Relaxed structures from a DFT study of the aqueous oxidation of the Ge-Si bond of GeH(GeH3)(SiH3)-SiH3 (a cluster model of SiGe) by H2O2; 3 further explicit waters

They can include metastable forms and fragments. Learned potentials proposed many of the starting structures.

The products' complex (2 Ge, 18 H, 5 O and 2 Si atoms, singlet), relaxed in B3LYP-D4 in a continuum of water:
27
pbc="F F F"
Si 1.687 -1.541 2.461
Ge 1.99 0.069 0.711
Ge 1.15 2.331 1.119
Si 1.177 -0.304 -2.341
O -1.279 -1.966 -0.033
O 1.044 -0.614 -0.728
O -2.787 -0.815 -2.089
O -2.204 1.573 -0.834
O -2.051 0.166 1.527
H 0.29 -1.495 2.956
H 1.992 -2.904 1.956
H 2.614 -1.201 3.571
H 3.451 0.101 0.201
H 2.303 3.221 1.622
H 0.034 2.313 2.179
H 0.595 2.912 -0.195
H 0.725 1.075 -2.66
H 0.324 -1.279 -3.06
H 2.588 -0.45 -2.784
H -0.411 -1.571 -0.275
H -1.292 0.451 2.058
H -2.32 -0.89 -2.935
H -1.86 -1.702 -0.783
H -2.117 1.161 0.061
H -2.565 0.088 -1.753
H -1.324 1.931 -1.028
H -1.753 -0.663 1.075

An intermediate (2 Ge, 18 H, 5 O and 2 Si atoms, singlet), relaxed in B3LYP-D4 in a continuum of water:
27
pbc="F F F"
Si -0.57 -2.477 -0.357
Ge 0.24 -0.65 -1.723
Ge -2.009 0.16 -2.396
Si 2.652 -1.039 2.184
O 2.057 0.361 1.427
O 2.708 0.516 0.14
O 0.344 2.767 -1.013
O -2.088 0.639 1.491
O 0.045 2.048 1.417
H -1.778 -3.219 -0.841
H 0.464 -3.531 -0.123
H -0.944 -2.006 1.017
H 0.477 -1.519 -3.031
H -3.024 -0.892 -2.938
H -2.784 0.85 -1.229
H -1.963 1.263 -3.495
H 2.351 -2.218 1.348
H 4.108 -0.895 2.391
H 1.902 -1.041 3.458
H 0.12 2.405 0.449
H 1.972 0.244 -0.502
H -0.477 3.069 -1.435
H 0.508 1.874 -1.393
H -2.478 0.699 0.598
H -1.825 -0.295 1.575
H -0.818 1.485 1.462
H 0.809 1.405 1.518
